Relaxed crystal structures

NiRuCl6 (P312), relaxed in r2SCAN+U:
{"group": "P312", "cell": {"a": 6.071, "c": 6.099}, "sites": [["Ni", "1c", "1/3", "2/3", 0], ["Ru", "1e", "2/3", "1/3", 0], ["Cl", "6l", 0.3626, 0.008, 0.2198]]}

NiRhCl6 (P312), relaxed in r2SCAN+U:
{"group": "P312", "cell": {"a": 6.018, "c": 5.82}, "sites": [["Ni", "1c", "1/3", "2/3", 0], ["Rh", "1e", "2/3", "1/3", 0], ["Cl", "6l", 0.3558, 0.0085, 0.2267]]}

NiNbCl6 (P312), relaxed in r2SCAN+U:
{"group": "P312", "cell": {"a": 6.249, "c": 6.146}, "sites": [["Ni", "1c", "1/3", "2/3", 0], ["Nb", "1e", "2/3", "1/3", 0], ["Cl", "6l", 0.3644, -0.0016, 0.2235]]}

NiMoCl6 (C2), relaxed in r2SCAN+U:
{"group": "C2", "cell": {"a": 6.227, "b": 10.577, "c": 6.11, "beta": 90.32}, "sites": [["Ni", "2a", 0, 0, 0], ["Mo", "2a", 0, 0.6596, 0], ["Cl", "4c", 0.1409, 0.8306, 0.2213], ["Cl", "4c", 0.1771, 0.1529, 0.223], ["Cl", "4c", 0.1776, 0.5125, 0.2266]]}

NiRuCl6 (R-3), relaxed in r2SCAN+U:
{"group": "R-3", "cell": {"a": 5.959, "c": 16.164}, "sites": [["Ni", "3a", 0, 0, 0], ["Ru", "3b", 0, 0, 0.5], ["Cl", "18f", 0.329, 0.3423, 0.084]]}

NiVCl6 (P312), relaxed in r2SCAN+U:
{"group": "P312", "cell": {"a": 6.082, "c": 6.074}, "sites": [["Ni", "1c", "1/3", "2/3", 0], ["V", "1e", "2/3", "1/3", 0], ["Cl", "6l", 0.3684, 0.0096, 0.2201]]}

NiVCl6 (P-31m), relaxed in r2SCAN+U:
{"group": "P-31m", "cell": {"a": 6.279, "c": 5.868}, "sites": [["Ni", "1a", 0, 0, 0], ["V", "1b", 0, 0, 0.5], ["Cl", "6k", 0.2941, 0, 0.2613]]}
